Relaxed crystal structures

Ti2(CN2)N2 (P-3m1), relaxed in r2SCAN+rVV10:
{"group": "P-3m1", "cell": {"a": 3.242, "c": 10.299}, "sites": [["Ti", "2c", 0, 0, 0.2996], ["C", "1a", 0, 0, 0], ["N", "2c", 0, 0, 0.1175], ["N", "2d", "1/3", "2/3", 0.3423]]}

Ti2(CN2)N2 (Immm), relaxed in r2SCAN+rVV10:
{"group": "Immm", "cell": {"a": 3.957, "b": 3.109, "c": 14.01}, "sites": [["Ti", "4j", 0.5, 0, 0.3059], ["C", "2a", 0, 0, 0], ["N", "4i", 0, 0, 0.087], ["N", "4i", 0, 0, 0.2815]]}

Ti2(CN2)N2 (Pnma), relaxed in r2SCAN+rVV10:
{"group": "Pnma", "cell": {"a": 9.229, "b": 3.083, "c": 9.3}, "sites": [["Ti", "4c", 0.1041, 0.25, 0.5914], ["Ti", "4c", 0.0963, 0.25, 0.1883], ["C", "4c", 0.1846, 0.25, 0.8789], ["N", "4c", 0.0375, 0.25, 0.8552], ["N", "4c", 0.2624, 0.25, 0.7536], ["N", "4c", 0.2378, 0.25, 0.0107], ["N", "4c", 0.0232, 0.25, 0.3879]]}

Ti2(CN2)N2 (C2/m), relaxed in r2SCAN+rVV10:
{"group": "C2/m", "cell": {"a": 14.039, "b": 3.109, "c": 3.955, "beta": 100.13}, "sites": [["Ti", "4i", 0.6933, 0, 0.2164], ["C", "2a", 0, 0, 0], ["N", "4i", 0.0847, 0, 0.1392], ["N", "4i", 0.2821, 0, 0.271]]}

Ti2(CN2)N2 (P-1), relaxed in r2SCAN+rVV10:
{"group": "P-1", "cell": {"a": 4.147, "b": 6.574, "c": 33.575, "alpha": 92.85, "beta": 87.58, "gamma": 108.41}, "sites": [["Ti", "2i", 0.2418, 0.0039, 0.0297], ["Ti", "2i", 0.9154, 0.3504, 0.0288], ["Ti", "2i", 0.723, 0.011, 0.0953], ["Ti", "2i", 0.0626, 0.6875, 0.0911], ["Ti", "2i", 0.3914, 0.3467, 0.0936], ["Ti", "2i", 0.5508, 0.7088, 0.157], ["Ti", "2i", 0.8706, 0.3481, 0.1568], ["Ti", "2i", 0.6962, 0.0392, 0.2145], ["Ti", "2i", 0.033, 0.7144, 0.2172], ["Ti", "2i", 0.3578, 0.3636, 0.217], ["N", "2i", 0.7493, 0.0198, 0.0308], ["N", "2i", 0.0736, 0.6684, 0.0308], ["N", "2i", 0.3973, 0.3192, 0.0363], ["N", "2i", 0.2234, 0.0093, 0.0915], ["N", "2i", 0.5587, 0.6833, 0.0968], ["N", "2i", 0.8924, 0.3491, 0.0942], ["N", "2i", 0.7096, 0.0268, 0.1572], ["N", "2i", 0.0378, 0.6836, 0.1581], ["N", "2i", 0.3813, 0.3708, 0.1582], ["N", "2i", 0.1935, 0.0406, 0.225], ["N", "2i", 0.5294, 0.7089, 0.2196], ["N", "2i", 0.86, 0.3701, 0.2194], ["N", "2i", 0.0181, 0.7397, 0.287], ["N", "2i", 0.0157, 0.7697, 0.3194], ["N", "2i", 0.3294, 0.3669, 0.2879], ["N", "2i", 0.299, 0.3495, 0.3204], ["N", "2i", 0.6687, 0.0353, 0.3797], ["N", "2i", 0.8387, 0.0458, 0.4042], ["N", "2i", 0.7395, 0.5163, 0.4062], ["N", "2i", 1.01, 0.6085, 0.4071], ["C", "2i", 0.3322, 0, 0.4999], ["C", "2i", 0.5322, 0.4, 0.5], ["C", "2i", 0.7322, 0.8001, 0.5], ["C", "2i", 0.9322, 0.2, 0.5001], ["C", "2i", 0.1322, 0.6, 0.5]]}

Ti2(CN2)N2 (P3), relaxed in r2SCAN+rVV10:
{"group": "P3", "cell": {"a": 5.131, "c": 37.837}, "sites": [["Ti", "3d", 0.3342, 0, 0.0232], ["Ti", "3d", 0.6719, 0, 0.0934], ["Ti", "1b", "1/3", "2/3", 0.1576], ["Ti", "1c", "2/3", "1/3", 0.1576], ["Ti", "3d", 0.3205, 0, 0.2198], ["Ti", "3d", 0.6696, 0, 0.2856], ["Ti", "1a", 0, 0, 0.3497], ["Ti", "1b", "1/3", "2/3", 0.35], ["Ti", "1c", "2/3", "1/3", 0.35], ["Ti", "3d", 0.3216, 0.0002, 0.4165], ["N", "3d", 0.6667, 0, 0.0021], ["N", "1a", 0, 0, 0.0629], ["N", "1b", "1/3", "2/3", 0.0631], ["N", "1c", "2/3", "1/3", 0.0631], ["N", "3d", 0.3456, 0, 0.1242], ["N", "3d", 0.657, 0, 0.1898], ["N", "1a", 0, 0, 0.2537], ["N", "1b", "1/3", "2/3", 0.2532], ["N", "1c", "2/3", "1/3", 0.2532], ["N", "3d", 0.3349, 0, 0.3177], ["N", "3d", 0.6645, 0, 0.3826], ["N", "1a", 0, 0, 0.4408], ["N", "1b", "1/3", "2/3", 0.4447], ["N", "1c", "2/3", "1/3", 0.445], ["C", "1b", "1/3", "2/3", 0.4797], ["C", "1c", "2/3", "1/3", 0.48], ["N", "1b", "1/3", "2/3", 0.5105], ["N", "1c", "2/3", "1/3", 0.5108], ["N", "1a", 0, 0, 0.5351], ["N", "1a", 0, 0, 0.5639], ["N", "1b", "1/3", "2/3", 0.5961], ["N", "1b", "1/3", "2/3", 0.625], ["N", "1c", "2/3", "1/3", 0.6388], ["N", "1c", "2/3", "1/3", 0.6677], ["N", "1a", 0, 0, 0.681], ["N", "1a", 0, 0, 0.7099], ["N", "1b", "1/3", "2/3", 0.724], ["N", "1b", "1/3", "2/3", 0.7529], ["N", "1c", "2/3", "1/3", 0.766], ["N", "1c", "2/3", "1/3", 0.7949], ["N", "1a", 0, 0, 0.8105], ["N", "1a", 0, 0, 0.8395], ["C", "1b", "1/3", "2/3", 0.9193], ["C", "1c", "2/3", "1/3", 0.9193], ["C", "3d", 0.1665, 0.3333, 0.9193], ["C", "3d", 0.3333, 0.1665, 0.9193]]}

Ti2(CN2)N2 (P1), relaxed in r2SCAN+rVV10:
{"group": "P1", "cell": {"a": 4.147, "b": 6.57, "c": 33.465, "alpha": 90.32, "beta": 89.22, "gamma": 108.4}, "sites": [["Ti", "1a", 0.2418, 0.0039, 0.0297], ["Ti", "1a", 0.9151, 0.3505, 0.0289], ["Ti", "1a", 0.7316, -0.0024, 0.0954], ["Ti", "1a", 0.0707, 0.675, 0.0913], ["Ti", "1a", 0.3999, 0.334, 0.0936], ["Ti", "1a", 0.5677, 0.6831, 0.1571], ["Ti", "1a", 0.8873, 0.3224, 0.1568], ["Ti", "1a", 0.7207, 0.0021, 0.2146], ["Ti", "1a", 0.0578, 0.6766, 0.2173], ["Ti", "1a", 0.3826, 0.326, 0.2172], ["Ti", "1a", 0.749, 1.0052, 0.9701], ["Ti", "1a", 0.0776, 0.6621, 0.9709], ["Ti", "1a", 0.2597, 1.0118, 0.9035], ["Ti", "1a", 0.9208, 0.3357, 0.9097], ["Ti", "1a", 0.5915, 0.6761, 0.9057], ["Ti", "1a", 0.4228, 0.3247, 0.8425], ["Ti", "1a", 0.1057, 0.6907, 0.8426], ["Ti", "1a", 0.2715, 1.0089, 0.7838], ["Ti", "1a", 0.9348, 0.3356, 0.7826], ["Ti", "1a", 0.6092, 0.6845, 0.7831], ["N", "1a", 0.7493, 0.0189, 0.0306], ["N", "1a", 0.0736, 0.6675, 0.0307], ["N", "1a", 0.3982, 0.3177, 0.0361], ["N", "1a", 0.2316, -0.0032, 0.0915], ["N", "1a", 0.5674, 0.6697, 0.0967], ["N", "1a", 0.9009, 0.3361, 0.0941], ["N", "1a", 0.7265, 0.001, 0.1572], ["N", "1a", 0.0549, 0.6579, 0.1581], ["N", "1a", 0.3982, 0.3448, 0.1582], ["N", "1a", 0.2194, 0.0015, 0.2251], ["N", "1a", 0.5546, 0.6708, 0.2198], ["N", "1a", 0.8852, 0.3321, 0.2196], ["N", "1a", 0.2419, 0.9908, 0.9691], ["N", "1a", 0.9179, 0.3426, 0.9687], ["N", "1a", 0.5935, 0.6929, 0.9634], ["N", "1a", 0.76, 1.0137, 0.9083], ["N", "1a", 0.4244, 0.3412, 0.9024], ["N", "1a", 0.0902, 0.6735, 0.9053], ["N", "1a", 0.2654, 1.0096, 0.842], ["N", "1a", 0.9365, 0.3519, 0.8401], ["N", "1a", 0.594, 0.667, 0.8409], ["N", "1a", 0.7733, 1.0101, 0.7735], ["N", "1a", 0.4385, 0.3432, 0.7794], ["N", "1a", 0.1059, 0.6775, 0.7796], ["N", "1a", 0.0529, 0.6871, 0.287], ["N", "1a", 0.0568, 0.7081, 0.3196], ["N", "1a", 0.3649, 0.3165, 0.2881], ["N", "1a", 0.3401, 0.2963, 0.3206], ["N", "1a", 0.6984, -0.0239, 0.3734], ["N", "1a", 0.8333, -0.034, 0.4008], ["N", "1a", 0.9059, 0.4774, 0.4033], ["N", "1a", 0.141, 0.5377, 0.4202], ["N", "1a", 0.428, 0.1701, 0.4722], ["N", "1a", 0.2455, 0.1961, 0.4939], ["N", "1a", 0.5188, 0.7482, 0.5103], ["N", "1a", 0.7128, 0.7072, 0.4926], ["N", "1a", 0.8926, 0.4163, 0.5664], ["N", "1a", 0.098, 0.4351, 0.5877], ["N", "1a", 0.9801, -0.0971, 0.5873], ["N", "1a", 0.2499, -0.0032, 0.5862], ["C", "1a", 0.3755, -0.0141, 0.6808], ["C", "1a", 0.5749, 0.3859, 0.6809], ["C", "1a", 0.7754, 0.7861, 0.6808], ["C", "1a", 0.9751, 0.1857, 0.6806], ["C", "1a", 0.1751, 0.5861, 0.6812], ["C", "1a", 0.7111, -0.0141, 0.6803], ["C", "1a", 0.5107, 0.586, 0.6811], ["C", "1a", 0.3108, 0.186, 0.6807], ["C", "1a", 0.1109, 0.7859, 0.681], ["C", "1a", 0.9106, 0.3859, 0.6812]]}
